Relaxed structures: In0.25Al0.1875Ga0.5625As0.25Sb0.75/GaAs0.1875Sb0.8125 on InAs(001)

Each layer is strained to the substrate's lattice, and an alloy is one quasirandom cell.

Bulk In0.25Al0.1875Ga0.5625As0.25Sb0.75, strained in its (001) plane (3 Al, 4 As, 9 Ga, 4 In and 12 Sb atoms), relaxed in r2SCAN+rVV10:
32
Lattice="8.6069 0 0 0 8.6069 0 0 0 12.2606" pbc="T T T"
Al 0.022 0.112 0.608
Ga 0.027 4.21 0.609
Ga 4.293 0.017 0.722
Ga 4.294 4.287 0.71
Sb 6.491 0.125 2.223
Sb 6.495 4.185 2.166
Sb 2.129 4.34 2.173
Sb 2.127 8.553 2.222
Ga 2.13 6.417 3.753
In 6.46 6.428 3.8
In 2.066 2.174 3.883
Al 6.572 2.194 3.926
Sb 4.369 2.239 5.423
As 8.553 2.256 5.432
Sb 0.114 6.369 5.403
Sb 4.174 6.366 5.411
In 0.085 0.088 6.938
Ga 0.091 4.23 6.947
Ga 4.183 4.285 7.045
In 4.186 0.012 7.054
Sb 6.472 4.286 8.44
As 2.109 4.258 8.455
As 2.097 0.032 8.624
Sb 6.479 0.015 8.603
Ga 2.124 6.419 9.848
Ga 2.072 2.177 9.929
Ga 6.473 6.413 9.975
Al 6.572 2.189 10.088
As 0.059 2.172 11.435
Sb 4.267 2.163 11.441
Sb 0.016 6.436 11.444
Sb 4.288 6.442 11.44

A superlattice of the two layers (5 Al, 10 As, 37 Ga, 6 In and 38 Sb atoms), relaxed in r2SCAN:
96
Lattice="8.6069 0 0 0 8.6069 0 0 0 36.2891" pbc="T T T"
Ga 0.021 4.205 0.575
Al 8.595 0.111 0.66
Ga 4.3 4.277 0.695
Ga 4.333 0.035 0.808
Sb 6.501 4.181 2.158
Sb 2.124 4.335 2.152
Sb 2.124 8.559 2.237
Sb 6.505 0.138 2.31
Ga 2.131 6.41 3.749
In 6.464 6.408 3.82
In 2.065 2.184 3.89
Al 6.583 2.224 3.961
Sb 4.368 2.252 5.434
Sb 0.123 6.366 5.411
Sb 4.172 6.364 5.416
As 8.564 2.27 5.455
In 0.084 0.088 6.946
Ga 0.1 4.239 6.964
In 4.189 0.016 7.056
Ga 4.181 4.292 7.054
Sb 6.473 4.291 8.442
As 2.114 4.266 8.46
As 2.101 0.035 8.631
Sb 6.479 0.019 8.618
Ga 2.074 2.191 9.927
Ga 2.129 6.418 9.854
Ga 6.475 6.409 9.984
Al 6.573 2.202 10.094
As 0.065 2.195 11.436
Sb 4.263 2.187 11.441
Sb 0.023 6.426 11.448
Sb 4.287 6.431 11.447
Al 0.039 0.117 12.829
Ga 4.276 0.024 12.945
Ga 0.031 4.214 12.908
Ga 4.293 4.29 13.009
Sb 6.49 0.132 14.387
Sb 6.496 4.187 14.477
Sb 2.13 4.347 14.492
Sb 2.127 8.556 14.457
Ga 2.131 6.455 16.039
In 6.46 6.498 16.021
In 2.059 2.141 16.161
Al 6.569 2.115 16.155
Sb 4.385 2.131 17.677
As 8.525 2.116 17.686
Sb 0.083 6.472 17.662
Sb 4.207 6.478 17.674
Ga 0.078 0.081 19.134
Ga 8.588 4.201 19.053
Ga 4.191 0.022 19.238
Ga 4.312 4.287 19.169
Sb 6.476 0.01 20.618
As 2.101 0.059 20.612
Sb 2.108 4.253 20.601
Sb 6.49 4.285 20.666
Ga 2.113 6.551 21.959
Ga 2.06 2.065 22.114
Ga 6.484 6.482 22.125
Ga 6.557 2.114 22.201
Sb 4.254 6.489 23.536
As 0.034 2.105 23.591
Sb 4.28 2.115 23.584
Sb 0.046 6.477 23.591
Ga 0.024 4.193 24.971
Ga 4.287 4.309 25.029
Ga 0.093 0.082 25.071
Ga 4.196 8.6 25.133
As 2.134 0.013 26.525
Sb 6.461 0.01 26.525
Sb 2.142 4.286 26.527
Sb 6.47 4.289 26.531
Ga 2.134 6.551 27.938
Ga 2.153 2.05 27.956
Ga 6.449 2.128 28.072
Ga 6.472 6.476 28.05
Sb 0.041 2.115 29.533
Sb 4.259 2.113 29.535
Sb 0.039 6.49 29.534
Sb 4.266 6.487 29.529
Ga 0.04 4.304 30.999
Ga 4.27 4.288 31.014
Ga 4.199 0.01 31.125
Ga 0.104 8.604 31.11
Sb 6.468 0.012 32.531
Sb 6.468 4.274 32.5
As 2.139 0.005 32.555
Sb 2.145 4.305 32.568
Ga 2.069 2.053 34.003
Ga 6.447 6.446 33.987
Ga 2.161 6.564 33.988
Ga 6.55 2.14 34.084
As 0.03 2.125 35.468
Sb 4.286 2.117 35.488
Sb 4.323 6.492 35.539
Sb 8.594 6.478 35.484
